Relaxed structures from a DFT study of the etch step (*O)3Si(OH) + HF(g) → (*O)2SiF(OH) + *OH (HF breaking the Si-O back bond, with a neighbouring group of the surface as the proton's relay) on amorphous SiO2 with 4.1 OH per nm²

They can include metastable forms and reference structures, such as a clean host or a free molecule. Learned potentials proposed many of the starting structures, and made any amorphous part.

A slab (FH13O60Si29), relaxed in r2SCAN+rVV10 with the first 34 atoms held:
103
Lattice="12.0481 0 0 -0.1842 12.0409 0 0 0 25" pbc="T T F"
H 6.495 8.504 6
H 1.397 2.37 6.221
H 5.891 4.253 6.189
H 11.44 11.547 6.235
O 0.269 11.591 6.618
O 0.771 2.226 6.933
O 8.161 3.645 7.092
H 10.633 4.226 7.212
Si 6.606 3.958 7.436
Si 6.571 8.685 7.449
Si 0.771 0.764 7.654
O 7.192 10.182 7.744
H 2.94 4.14 7.884
Si 9.444 3.98 8.027
O 5.941 2.668 8.148
O 7.549 7.546 8.092
O 5.076 8.57 8.086
O 2.237 0.405 8.21
O 6.488 5.182 8.481
O 9.145 0.083 8.704
O 11.695 0.874 8.784
O 9.067 5.368 8.81
O 3.884 10.753 8.875
O 9.703 2.679 8.951
Si 7.654 6.183 8.968
Si 7.948 10.878 9.001
Si 3.326 0.06 9.347
Si 10.2 1.178 9.301
Si 4.285 9.267 9.312
O 8.806 9.659 9.647
O 2.968 8.441 9.835
O 6.863 11.426 10.101
O 5.329 9.28 10.562
O 2.308 11.819 10.685
Si 3.014 4.293 9.331
O 3.004 5.889 9.462
O 4.47 1.165 9.66
Si 5.365 2.515 9.669
O 4.388 3.751 9.986
O 1.811 3.58 10.153
O 7.321 6.418 10.536
Si 2.849 7.02 10.573
O 6.527 2.617 10.813
O 10.353 1.099 10.901
Si 9.193 9.47 11.216
O 1.407 6.792 11.282
O 10.678 9.995 11.503
O 11.734 3.285 11.55
O 4.136 7.028 11.574
Si 1.305 3.311 11.672
O 8.998 7.958 11.714
Si 7.106 11.494 11.704
O 9.04 3.187 11.768
Si 10.452 2.378 11.898
Si 4.961 8.4 11.911
O 7.974 0.861 12.036
Si 7.61 2.434 12.009
Si 7.654 7.078 11.967
Si 2.01 0.279 12.142
O 8.178 10.363 12.107
O 1.944 1.911 12.22
O 0.331 11.782 12.372
O 6.408 7.998 12.489
O 1.706 4.575 12.635
Si 1.182 6.118 12.747
O 5.863 11.334 12.725
Si 11.438 10.561 12.809
O 3.969 9.256 12.851
O 7.938 6.045 13.168
O 11.717 6.135 13.344
O 2.757 11.615 13.269
O 10.715 1.829 13.39
O 0.238 9.307 13.36
O 7.143 2.752 13.525
O 1.97 7.167 13.719
O 10.381 11.213 13.891
Si 3.365 10.27 13.96
Si 10.282 0.689 14.43
Si 1.172 8.44 14.375
H 7.982 10.351 14.409
Si 5.947 11.278 14.378
Si 8.245 6.454 14.728
O 9.705 7.192 14.743
O 8.75 0.923 14.828
Si 11.192 6.586 14.839
O 7.128 10.257 14.846
Si 7.384 1.852 14.882
O 2.279 9.493 14.887
O 4.566 10.682 14.939
O 6.231 0.727 14.958
H 7.015 8.318 15.141
O 7.11 7.382 15.371
O 0.142 7.75 15.421
F 0.592 3.137 15.579
O 8.377 5.101 15.622
O 11.275 0.99 15.711
H 0.099 2.319 15.662
H 11.73 4.558 15.755
O 11.103 5.303 15.825
H 9.297 4.95 15.909
H 7.577 3.701 16.069
O 7.34 2.758 16.189
H 11.099 0.577 16.56

A slab (FH13O60Si29), relaxed in r2SCAN+rVV10 with the first 34 atoms held:
103
Lattice="12.0481 0 0 -0.1842 12.0409 0 0 0 25" pbc="T T F"
H 6.495 8.504 6
H 1.397 2.37 6.221
H 5.891 4.253 6.189
H 11.44 11.547 6.235
O 0.269 11.591 6.618
O 0.771 2.226 6.933
O 8.161 3.645 7.092
H 10.633 4.226 7.212
Si 6.606 3.958 7.436
Si 6.571 8.685 7.449
Si 0.771 0.764 7.654
O 7.192 10.182 7.744
H 2.94 4.14 7.884
Si 9.444 3.98 8.027
O 5.941 2.668 8.148
O 7.549 7.546 8.092
O 5.076 8.57 8.086
O 2.237 0.405 8.21
O 6.488 5.182 8.481
O 9.145 0.083 8.704
O 11.695 0.874 8.784
O 9.067 5.368 8.81
O 3.884 10.753 8.875
O 9.703 2.679 8.951
Si 7.654 6.183 8.968
Si 7.948 10.878 9.001
Si 3.326 0.06 9.347
Si 10.2 1.178 9.301
Si 4.285 9.267 9.312
O 8.806 9.659 9.647
O 2.968 8.441 9.835
O 6.863 11.426 10.101
O 5.329 9.28 10.562
O 2.308 11.819 10.685
Si 3.008 4.294 9.331
O 2.992 5.889 9.468
O 4.471 1.166 9.662
Si 5.365 2.518 9.671
O 4.382 3.751 9.985
O 1.805 3.582 10.157
O 7.318 6.426 10.532
Si 2.846 7.022 10.578
O 6.52 2.633 10.825
O 10.341 1.085 10.902
Si 9.204 9.472 11.212
O 1.408 6.792 11.299
O 10.698 9.979 11.486
O 11.728 3.26 11.556
O 4.136 7.028 11.576
Si 1.296 3.3 11.672
O 9.002 7.962 11.715
Si 7.109 11.485 11.704
O 9.044 3.174 11.778
Si 10.449 2.347 11.92
Si 4.961 8.401 11.91
Si 7.608 2.44 12.018
Si 7.655 7.087 11.962
Si 2.015 0.276 12.144
O 7.944 0.864 12.052
O 8.198 10.374 12.101
O 1.952 1.909 12.224
O 0.342 11.77 12.365
O 6.409 8.006 12.487
O 1.688 4.562 12.647
O 5.865 11.3 12.722
Si 1.175 6.109 12.759
O 3.963 9.251 12.85
Si 11.45 10.546 12.796
O 7.937 6.045 13.152
O 0.262 9.285 13.33
O 2.769 11.618 13.27
O 10.716 1.797 13.404
O 11.71 6.127 13.366
O 7.165 2.762 13.55
O 1.967 7.144 13.744
O 10.4 11.179 13.877
Si 3.371 10.272 13.959
Si 1.183 8.444 14.369
Si 5.953 11.269 14.372
Si 10.351 0.645 14.479
H 8.033 10.447 14.552
Si 8.218 6.428 14.727
O 8.785 0.889 14.821
O 9.703 7.112 14.78
O 6.235 0.734 14.923
Si 7.439 1.8 14.855
Si 11.206 6.595 14.858
O 2.289 9.49 14.887
O 7.139 10.272 14.869
O 4.576 10.676 14.938
H 7.063 8.358 15.111
O 7.116 7.419 15.34
O 0.145 7.771 15.427
O 8.365 5.099 15.607
H 7.675 4.427 15.704
O 11.284 0.748 15.785
O 11.321 5.326 15.906
O 7.415 2.72 16.186
H 11.169 1.552 16.306
H 10.429 4.039 16.339
H 0.064 5.324 16.453
H 8.262 2.797 16.648
F 10.177 3.179 16.692

A slab (FH13O60Si29), relaxed in r2SCAN+rVV10 with the first 34 atoms held:
103
Lattice="12.0481 0 0 -0.1842 12.0409 0 0 0 25" pbc="T T F"
H 6.495 8.504 6
H 1.397 2.37 6.221
H 5.891 4.253 6.189
H 11.44 11.547 6.235
O 0.269 11.591 6.618
O 0.771 2.226 6.933
O 8.161 3.645 7.092
H 10.633 4.226 7.212
Si 6.606 3.958 7.436
Si 6.571 8.685 7.449
Si 0.771 0.764 7.654
O 7.192 10.182 7.744
H 2.94 4.14 7.884
Si 9.444 3.98 8.027
O 5.941 2.668 8.148
O 7.549 7.546 8.092
O 5.076 8.57 8.086
O 2.237 0.405 8.21
O 6.488 5.182 8.481
O 9.145 0.083 8.704
O 11.695 0.874 8.784
O 9.067 5.368 8.81
O 3.884 10.753 8.875
O 9.703 2.679 8.951
Si 7.654 6.183 8.968
Si 7.948 10.878 9.001
Si 3.326 0.06 9.347
Si 10.2 1.178 9.301
Si 4.285 9.267 9.312
O 8.806 9.659 9.647
O 2.968 8.441 9.835
O 6.863 11.426 10.101
O 5.329 9.28 10.562
O 2.308 11.819 10.685
Si 3.003 4.296 9.332
O 2.992 5.891 9.463
O 4.473 1.165 9.663
Si 5.363 2.52 9.673
O 4.378 3.75 9.985
O 1.798 3.588 10.158
O 7.331 6.428 10.537
Si 2.845 7.021 10.578
O 6.516 2.637 10.833
O 10.325 1.081 10.903
Si 9.213 9.481 11.209
O 1.412 6.795 11.302
O 10.702 10.004 11.466
O 11.73 3.243 11.569
O 4.144 7.02 11.566
Si 1.299 3.308 11.678
O 9.008 7.975 11.727
Si 7.103 11.476 11.701
O 9.041 3.165 11.786
Si 10.448 2.338 11.929
Si 4.956 8.398 11.907
Si 7.602 2.44 12.027
Si 7.661 7.097 11.964
Si 2.019 0.289 12.142
O 7.912 0.859 12.079
O 8.208 10.382 12.1
O 1.974 1.921 12.221
O 0.333 11.812 12.364
O 6.407 8.005 12.489
O 1.687 4.572 12.645
O 5.852 11.243 12.695
Si 1.169 6.12 12.767
O 3.942 9.24 12.837
Si 11.456 10.568 12.778
O 7.95 6.063 13.166
O 0.3 9.323 13.277
O 2.77 11.621 13.267
O 10.699 1.78 13.411
O 11.705 6.158 13.36
O 7.176 2.769 13.568
O 1.963 7.164 13.744
Si 3.358 10.264 13.948
O 10.394 11.17 13.876
Si 5.947 11.222 14.342
Si 1.168 8.464 14.352
Si 10.336 0.643 14.488
H 8.029 10.416 14.484
Si 8.22 6.441 14.736
Si 7.415 1.767 14.847
O 7.15 10.244 14.844
O 6.219 0.694 14.859
O 8.768 0.865 14.853
Si 11.291 6.544 14.919
O 9.735 6.964 14.89
O 2.271 9.511 14.887
O 4.577 10.635 14.927
H 7.086 8.39 15.121
O 7.145 7.45 15.352
O 0.099 7.859 15.397
O 8.169 5.069 15.625
H 9.237 4.101 15.714
H 7.381 4.516 15.729
O 11.275 0.827 15.787
F 9.929 3.399 15.785
H 11.232 4.52 15.916
O 11.677 5.381 15.947
H 11.605 0.046 16.231
O 7.259 2.673 16.186
H 7.935 2.556 16.859

A slab (FH13O60Si29), relaxed in r2SCAN+rVV10 with the first 34 atoms held:
103
Lattice="12.0481 0 0 -0.1842 12.0409 0 0 0 25" pbc="T T F"
H 6.495 8.504 6
H 1.397 2.37 6.221
H 5.891 4.253 6.189
H 11.44 11.547 6.235
O 0.269 11.591 6.618
O 0.771 2.226 6.933
O 8.161 3.645 7.092
H 10.633 4.226 7.212
Si 6.606 3.958 7.436
Si 6.571 8.685 7.449
Si 0.771 0.764 7.654
O 7.192 10.182 7.744
H 2.94 4.14 7.884
Si 9.444 3.98 8.027
O 5.941 2.668 8.148
O 7.549 7.546 8.092
O 5.076 8.57 8.086
O 2.237 0.405 8.21
O 6.488 5.182 8.481
O 9.145 0.083 8.704
O 11.695 0.874 8.784
O 9.067 5.368 8.81
O 3.884 10.753 8.875
O 9.703 2.679 8.951
Si 7.654 6.183 8.968
Si 7.948 10.878 9.001
Si 3.326 0.06 9.347
Si 10.2 1.178 9.301
Si 4.285 9.267 9.312
O 8.806 9.659 9.647
O 2.968 8.441 9.835
O 6.863 11.426 10.101
O 5.329 9.28 10.562
O 2.308 11.819 10.685
Si 3.012 4.295 9.33
O 3.007 5.891 9.459
O 4.471 1.165 9.66
Si 5.362 2.517 9.668
O 4.386 3.752 9.986
O 1.811 3.584 10.156
O 7.314 6.419 10.533
Si 2.848 7.02 10.572
O 6.52 2.621 10.818
O 10.34 1.091 10.901
Si 9.2 9.469 11.215
O 1.406 6.79 11.279
O 11.731 3.275 11.539
O 10.684 9.989 11.51
O 4.135 7.027 11.573
O 9.039 3.186 11.744
Si 1.299 3.308 11.672
O 8.996 7.956 11.711
Si 7.108 11.485 11.703
Si 10.45 2.369 11.901
Si 4.959 8.399 11.91
Si 7.616 2.439 11.999
Si 7.651 7.08 11.963
Si 2.007 0.277 12.144
O 7.948 0.862 12.063
O 8.182 10.362 12.102
O 1.946 1.91 12.219
O 0.33 11.78 12.376
O 6.406 7.997 12.492
O 1.694 4.574 12.636
Si 1.179 6.12 12.746
O 5.863 11.304 12.72
Si 11.423 10.571 12.825
O 3.969 9.253 12.853
O 7.931 6.035 13.157
O 11.712 6.144 13.342
O 2.763 11.615 13.267
O 10.689 1.843 13.393
O 0.226 9.314 13.379
O 7.176 2.775 13.532
O 1.964 7.172 13.716
O 10.355 11.226 13.88
Si 3.364 10.27 13.96
Si 1.17 8.446 14.378
Si 5.957 11.247 14.367
Si 10.361 0.704 14.489
H 8.023 10.379 14.501
Si 8.247 6.434 14.717
O 9.694 7.194 14.724
Si 7.423 1.816 14.829
Si 11.186 6.606 14.828
O 6.263 0.708 14.933
O 8.801 0.964 14.883
O 2.285 9.489 14.891
O 7.137 10.241 14.858
O 4.573 10.676 14.938
H 7.016 8.284 15.162
O 7.108 7.345 15.382
O 0.149 7.739 15.426
F 0.555 3.247 15.643
O 8.52 5.109 15.603
H 0.03 4.053 15.728
O 11.336 0.851 15.751
H 11.814 1.696 15.834
H 7.889 4.388 15.793
O 11.172 5.3 15.821
H 10.244 5.01 15.972
O 7.288 2.843 16.089
H 7.257 2.478 16.976

A slab (FH13O60Si29), relaxed in r2SCAN+rVV10 with the first 34 atoms held:
103
Lattice="12.0481 0 0 -0.1842 12.0409 0 0 0 25" pbc="T T F"
H 6.495 8.504 6
H 1.397 2.37 6.221
H 5.891 4.253 6.189
H 11.44 11.547 6.235
O 0.269 11.591 6.618
O 0.771 2.226 6.933
O 8.161 3.645 7.092
H 10.633 4.226 7.212
Si 6.606 3.958 7.436
Si 6.571 8.685 7.449
Si 0.771 0.764 7.654
O 7.192 10.182 7.744
H 2.94 4.14 7.884
Si 9.444 3.98 8.027
O 5.941 2.668 8.148
O 7.549 7.546 8.092
O 5.076 8.57 8.086
O 2.237 0.405 8.21
O 6.488 5.182 8.481
O 9.145 0.083 8.704
O 11.695 0.874 8.784
O 9.067 5.368 8.81
O 3.884 10.753 8.875
O 9.703 2.679 8.951
Si 7.654 6.183 8.968
Si 7.948 10.878 9.001
Si 3.326 0.06 9.347
Si 10.2 1.178 9.301
Si 4.285 9.267 9.312
O 8.806 9.659 9.647
O 2.968 8.441 9.835
O 6.863 11.426 10.101
O 5.329 9.28 10.562
O 2.308 11.819 10.685
Si 2.954 4.271 9.352
O 2.986 5.868 9.493
Si 5.347 2.515 9.645
O 4.482 1.149 9.659
O 4.323 3.703 10.002
O 1.723 3.585 10.189
O 7.35 6.43 10.542
Si 2.87 7.022 10.589
O 6.593 2.657 10.673
O 10.273 1.039 10.903
Si 9.256 9.497 11.199
O 1.454 6.784 11.342
O 10.804 9.876 11.399
O 4.166 7.042 11.576
Si 1.277 3.249 11.725
O 9.012 8.004 11.733
Si 7.143 11.516 11.712
O 11.716 3.074 11.78
O 9.046 3.137 11.902
Si 4.986 8.416 11.919
Si 10.382 2.193 12.039
Si 7.541 2.51 11.971
Si 7.679 7.114 11.966
Si 2.039 0.267 12.147
O 8.339 10.502 12.07
O 7.823 0.937 12.152
O 2.019 1.893 12.244
O 0.355 11.756 12.299
O 6.441 8.041 12.478
O 1.677 4.522 12.676
Si 11.644 10.385 12.673
O 5.917 11.248 12.739
Si 1.22 6.082 12.786
O 4.013 9.251 12.894
O 0.606 9.192 13.076
O 7.954 6.102 13.187
O 6.776 3.057 13.286
O 2.774 11.605 13.278
O 11.744 6.159 13.352
O 10.443 1.478 13.482
O 2.062 7.037 13.815
O 10.684 10.832 13.905
Si 3.432 10.295 13.983
Si 1.313 8.406 14.319
Si 6.005 11.417 14.38
Si 10.75 0.29 14.535
O 6.279 0.932 14.802
Si 6.705 2.478 14.793
Si 8.194 6.547 14.75
Si 11.241 6.623 14.849
O 9.719 7.105 14.834
O 2.37 9.474 14.915
O 4.618 10.809 14.938
O 7.216 10.545 14.993
H 7.231 8.588 15.101
H 8.048 11.01 15.219
O 0.077 0.748 15.269
O 7.155 7.64 15.29
O 0.145 7.879 15.317
F 8.203 2.506 15.388
O 9.497 0.127 15.571
O 7.962 5.238 15.688
H 9.074 0.956 15.83
O 5.747 3.329 15.75
H 8.723 4.674 15.855
O 11.29 5.369 15.881
H 0.43 0.187 15.963
H 6.098 4.204 15.962
H 0.037 4.839 15.954

A slab (FH13O60Si29), relaxed in r2SCAN+rVV10 with the first 34 atoms held:
103
Lattice="12.0481 0 0 -0.1842 12.0409 0 0 0 25" pbc="T T F"
H 6.495 8.504 6
H 1.397 2.37 6.221
H 5.891 4.253 6.189
H 11.44 11.547 6.235
O 0.269 11.591 6.618
O 0.771 2.226 6.933
O 8.161 3.645 7.092
H 10.633 4.226 7.212
Si 6.606 3.958 7.436
Si 6.571 8.685 7.449
Si 0.771 0.764 7.654
O 7.192 10.182 7.744
H 2.94 4.14 7.884
Si 9.444 3.98 8.027
O 5.941 2.668 8.148
O 7.549 7.546 8.092
O 5.076 8.57 8.086
O 2.237 0.405 8.21
O 6.488 5.182 8.481
O 9.145 0.083 8.704
O 11.695 0.874 8.784
O 9.067 5.368 8.81
O 3.884 10.753 8.875
O 9.703 2.679 8.951
Si 7.654 6.183 8.968
Si 7.948 10.878 9.001
Si 3.326 0.06 9.347
Si 10.2 1.178 9.301
Si 4.285 9.267 9.312
O 8.806 9.659 9.647
O 2.968 8.441 9.835
O 6.863 11.426 10.101
O 5.329 9.28 10.562
O 2.308 11.819 10.685
Si 2.95 4.272 9.352
O 2.979 5.869 9.497
Si 5.345 2.516 9.644
O 4.483 1.149 9.66
O 4.322 3.704 10.001
O 1.721 3.583 10.187
O 7.354 6.431 10.543
Si 2.866 7.023 10.593
O 6.594 2.66 10.67
O 10.269 1.04 10.903
Si 9.261 9.501 11.197
O 1.453 6.791 11.351
O 10.809 9.882 11.39
O 4.167 7.042 11.576
Si 1.278 3.254 11.726
O 9.016 8.009 11.735
Si 7.146 11.514 11.711
O 11.716 3.072 11.779
O 9.044 3.137 11.908
Si 4.987 8.415 11.918
Si 10.382 2.193 12.04
Si 7.539 2.51 11.968
Si 7.684 7.116 11.966
Si 2.043 0.275 12.146
O 8.346 10.507 12.069
O 7.816 0.937 12.153
O 2.026 1.899 12.241
O 0.355 11.77 12.299
O 6.442 8.038 12.479
O 1.678 4.528 12.669
Si 11.648 10.394 12.664
O 5.923 11.237 12.74
Si 1.215 6.082 12.795
O 4.014 9.252 12.893
O 0.622 9.209 13.058
O 7.966 6.103 13.186
O 6.766 3.056 13.28
O 11.731 6.168 13.344
O 2.782 11.611 13.275
O 10.439 1.477 13.483
O 2.049 7.046 13.824
O 10.683 10.832 13.895
Si 3.435 10.3 13.979
Si 1.311 8.425 14.311
Si 6.012 11.404 14.379
Si 10.756 0.289 14.531
O 6.288 0.92 14.801
Si 6.682 2.47 14.782
Si 8.199 6.539 14.753
Si 11.266 6.636 14.845
O 9.729 7.081 14.853
O 2.369 9.487 14.914
O 4.624 10.803 14.938
O 7.224 10.538 14.998
H 7.254 8.585 15.121
H 8.055 11.008 15.218
O 0.087 0.736 15.26
O 7.171 7.636 15.303
O 0.124 7.93 15.303
F 8.183 2.528 15.382
O 9.503 0.128 15.571
H 8.568 4.508 15.632
O 5.713 3.31 15.736
O 7.944 5.237 15.695
H 9.084 0.958 15.833
O 11.522 5.356 15.811
H 6.022 4.205 15.926
H 0.435 0.183 15.962
H 11.563 5.494 16.758

A slab (FH13O60Si29), relaxed in r2SCAN+rVV10 with the first 34 atoms held:
103
Lattice="12.0481 0 0 -0.1842 12.0409 0 0 0 25" pbc="T T F"
H 6.495 8.504 6
H 1.397 2.37 6.221
H 5.891 4.253 6.189
H 11.44 11.547 6.235
O 0.269 11.591 6.618
O 0.771 2.226 6.933
O 8.161 3.645 7.092
H 10.633 4.226 7.212
Si 6.606 3.958 7.436
Si 6.571 8.685 7.449
Si 0.771 0.764 7.654
O 7.192 10.182 7.744
H 2.94 4.14 7.884
Si 9.444 3.98 8.027
O 5.941 2.668 8.148
O 7.549 7.546 8.092
O 5.076 8.57 8.086
O 2.237 0.405 8.21
O 6.488 5.182 8.481
O 9.145 0.083 8.704
O 11.695 0.874 8.784
O 9.067 5.368 8.81
O 3.884 10.753 8.875
O 9.703 2.679 8.951
Si 7.654 6.183 8.968
Si 7.948 10.878 9.001
Si 3.326 0.06 9.347
Si 10.2 1.178 9.301
Si 4.285 9.267 9.312
O 8.806 9.659 9.647
O 2.968 8.441 9.835
O 6.863 11.426 10.101
O 5.329 9.28 10.562
O 2.308 11.819 10.685
Si 2.954 4.271 9.352
O 2.986 5.868 9.493
Si 5.347 2.515 9.645
O 4.482 1.149 9.659
O 4.323 3.703 10.002
O 1.723 3.585 10.189
O 7.35 6.43 10.542
Si 2.87 7.022 10.589
O 6.593 2.657 10.674
O 10.273 1.039 10.903
Si 9.256 9.497 11.199
O 1.454 6.784 11.342
O 10.804 9.875 11.399
O 4.166 7.042 11.575
Si 1.277 3.249 11.725
O 9.012 8.004 11.733
Si 7.144 11.516 11.712
O 11.715 3.074 11.78
O 9.046 3.137 11.902
Si 4.986 8.416 11.919
Si 10.381 2.192 12.039
Si 7.541 2.51 11.971
Si 7.679 7.114 11.966
Si 2.039 0.267 12.147
O 8.339 10.502 12.07
O 7.823 0.937 12.151
O 2.019 1.893 12.244
O 0.355 11.756 12.298
O 6.441 8.041 12.478
O 1.677 4.522 12.676
Si 11.644 10.385 12.672
O 5.917 11.248 12.74
Si 1.219 6.082 12.786
O 4.013 9.252 12.894
O 0.607 9.192 13.076
O 7.953 6.101 13.187
O 6.777 3.056 13.286
O 2.774 11.605 13.278
O 11.743 6.16 13.352
O 10.442 1.478 13.482
O 2.062 7.037 13.816
O 10.684 10.832 13.904
Si 3.432 10.296 13.983
Si 1.313 8.407 14.319
Si 6.005 11.417 14.38
Si 10.751 0.29 14.535
O 6.282 0.931 14.803
Si 6.708 2.477 14.793
Si 8.194 6.546 14.75
Si 11.24 6.624 14.849
O 9.718 7.106 14.833
O 2.369 9.475 14.915
O 4.618 10.81 14.938
O 7.215 10.542 14.993
H 7.229 8.586 15.101
H 8.048 11.005 15.219
O 0.081 0.747 15.265
O 7.154 7.638 15.29
O 0.145 7.88 15.317
F 8.205 2.506 15.388
O 9.501 0.127 15.573
O 7.964 5.236 15.687
H 9.078 0.955 15.833
O 5.75 3.327 15.751
H 8.726 4.676 15.858
O 11.288 5.37 15.881
H 0.437 0.186 15.957
H 6.101 4.203 15.964
H 0.037 4.842 15.957

A slab (FH13O60Si29), relaxed in r2SCAN+rVV10 with the first 34 atoms held:
103
Lattice="12.0481 0 0 -0.1842 12.0409 0 0 0 25" pbc="T T F"
H 6.495 8.504 6
H 1.397 2.37 6.221
H 5.891 4.253 6.189
H 11.44 11.547 6.235
O 0.269 11.591 6.618
O 0.771 2.226 6.933
O 8.161 3.645 7.092
H 10.633 4.226 7.212
Si 6.606 3.958 7.436
Si 6.571 8.685 7.449
Si 0.771 0.764 7.654
O 7.192 10.182 7.744
H 2.94 4.14 7.884
Si 9.444 3.98 8.027
O 5.941 2.668 8.148
O 7.549 7.546 8.092
O 5.076 8.57 8.086
O 2.237 0.405 8.21
O 6.488 5.182 8.481
O 9.145 0.083 8.704
O 11.695 0.874 8.784
O 9.067 5.368 8.81
O 3.884 10.753 8.875
O 9.703 2.679 8.951
Si 7.654 6.183 8.968
Si 7.948 10.878 9.001
Si 3.326 0.06 9.347
Si 10.2 1.178 9.301
Si 4.285 9.267 9.312
O 8.806 9.659 9.647
O 2.968 8.441 9.835
O 6.863 11.426 10.101
O 5.329 9.28 10.562
O 2.308 11.819 10.685
Si 2.956 4.269 9.353
O 2.974 5.865 9.502
Si 5.349 2.515 9.646
O 4.478 1.152 9.662
O 4.329 3.707 10.001
O 1.734 3.567 10.191
O 7.35 6.431 10.541
Si 2.865 7.024 10.595
O 6.595 2.654 10.673
O 10.277 1.038 10.902
Si 9.258 9.498 11.2
O 1.451 6.788 11.352
O 10.805 9.882 11.402
O 4.164 7.043 11.577
Si 1.277 3.249 11.726
O 9.014 8.004 11.733
Si 7.144 11.515 11.712
O 11.716 3.074 11.777
O 9.047 3.137 11.902
Si 4.985 8.418 11.919
Si 10.381 2.192 12.04
Si 7.543 2.508 11.972
Si 7.679 7.115 11.966
Si 2.045 0.26 12.147
O 8.336 10.499 12.069
O 7.827 0.936 12.151
O 2.006 1.888 12.27
O 0.361 11.756 12.325
O 6.44 8.042 12.477
O 1.68 4.522 12.674
Si 11.632 10.387 12.689
O 5.916 11.25 12.738
Si 1.217 6.082 12.796
O 4.011 9.259 12.888
O 0.591 9.193 13.095
O 7.95 6.099 13.185
O 6.776 3.057 13.284
O 2.779 11.612 13.287
O 11.745 6.153 13.369
O 10.456 1.482 13.484
O 2.06 7.04 13.822
O 10.66 10.847 13.9
Si 3.436 10.294 13.989
Si 1.311 8.411 14.331
Si 6.008 11.419 14.379
Si 10.744 0.295 14.556
O 6.272 0.935 14.798
Si 6.694 2.482 14.793
Si 8.189 6.539 14.75
O 9.725 7.055 14.843
Si 11.257 6.614 14.874
O 2.379 9.47 14.916
O 4.625 10.807 14.939
H 0.721 1.176 15.002
O 7.227 10.554 14.985
H 7.257 8.601 15.094
H 8.051 11.028 15.226
O 7.17 7.654 15.281
O 0.151 7.876 15.335
O 0.022 0.664 15.412
F 8.185 2.519 15.4
O 9.487 0.136 15.579
O 5.718 3.331 15.734
O 7.916 5.236 15.686
H 9.091 0.962 15.882
H 6.062 4.209 15.947
H 8.656 4.65 15.867
O 11.346 5.372 15.917
H 0.141 5.12 16.295

A slab (FH13O60Si29), relaxed in r2SCAN+rVV10 with the first 34 atoms held:
103
Lattice="12.0481 0 0 -0.1842 12.0409 0 0 0 25" pbc="T T F"
H 6.495 8.504 6
H 1.397 2.37 6.221
H 5.891 4.253 6.189
H 11.44 11.547 6.235
O 0.269 11.591 6.618
O 0.771 2.226 6.933
O 8.161 3.645 7.092
H 10.633 4.226 7.212
Si 6.606 3.958 7.436
Si 6.571 8.685 7.449
Si 0.771 0.764 7.654
O 7.192 10.182 7.744
H 2.94 4.14 7.884
Si 9.444 3.98 8.027
O 5.941 2.668 8.148
O 7.549 7.546 8.092
O 5.076 8.57 8.086
O 2.237 0.405 8.21
O 6.488 5.182 8.481
O 9.145 0.083 8.704
O 11.695 0.874 8.784
O 9.067 5.368 8.81
O 3.884 10.753 8.875
O 9.703 2.679 8.951
Si 7.654 6.183 8.968
Si 7.948 10.878 9.001
Si 3.326 0.06 9.347
Si 10.2 1.178 9.301
Si 4.285 9.267 9.312
O 8.806 9.659 9.647
O 2.968 8.441 9.835
O 6.863 11.426 10.101
O 5.329 9.28 10.562
O 2.308 11.819 10.685
Si 2.951 4.265 9.352
O 2.968 5.864 9.493
Si 5.349 2.515 9.645
O 4.478 1.149 9.658
O 4.323 3.704 9.999
O 1.722 3.575 10.189
O 7.357 6.475 10.526
O 6.606 2.641 10.643
Si 2.866 7.02 10.586
O 10.262 1.035 10.904
Si 9.273 9.533 11.195
O 1.453 6.795 11.35
O 10.82 9.91 11.388
O 4.168 7.032 11.565
Si 1.284 3.242 11.727
Si 7.157 11.561 11.707
O 11.724 3.053 11.786
O 9.008 8.059 11.772
O 9.047 3.142 11.902
Si 4.995 8.399 11.913
Si 10.37 2.196 12.038
Si 7.509 2.572 11.99
Si 7.7 7.121 11.955
O 8.382 10.566 12.07
Si 2.065 0.272 12.156
O 7.756 0.983 12.178
O 2.045 1.896 12.25
O 0.375 11.78 12.338
O 6.439 7.997 12.505
O 1.683 4.523 12.67
Si 11.638 10.419 12.681
Si 1.214 6.078 12.786
O 5.978 11.158 12.753
O 4.026 9.23 12.901
O 8.044 6.033 13.076
O 0.59 9.216 13.079
O 6.688 3.252 13.18
O 2.813 11.599 13.278
O 11.738 6.141 13.354
O 10.422 1.483 13.484
O 2.036 7.043 13.828
H 7.187 3.639 13.92
O 10.642 10.857 13.895
Si 3.444 10.28 13.985
Si 1.285 8.419 14.316
H 7.986 9.836 14.349
Si 6.136 11.061 14.378
Si 10.704 0.314 14.553
Si 8.279 6.127 14.68
O 7.141 9.836 14.818
Si 11.296 6.547 14.888
O 9.72 6.836 14.948
O 2.362 9.475 14.91
O 4.661 10.743 14.947
O 6.894 0.382 15.028
O 8.233 4.561 15.105
O 0.031 0.726 15.307
O 0.093 7.904 15.295
H 7.027 7.9 15.286
O 7.14 6.954 15.46
O 9.473 0.218 15.592
O 11.577 5.345 15.936
H 0.334 0.183 16.037
H 8.311 4.246 16.008
H 0.416 5 16.046
Si 8.025 0.612 16.164
F 8 2.147 16.538
O 7.528 11.879 17.543
H 7.582 10.921 17.55
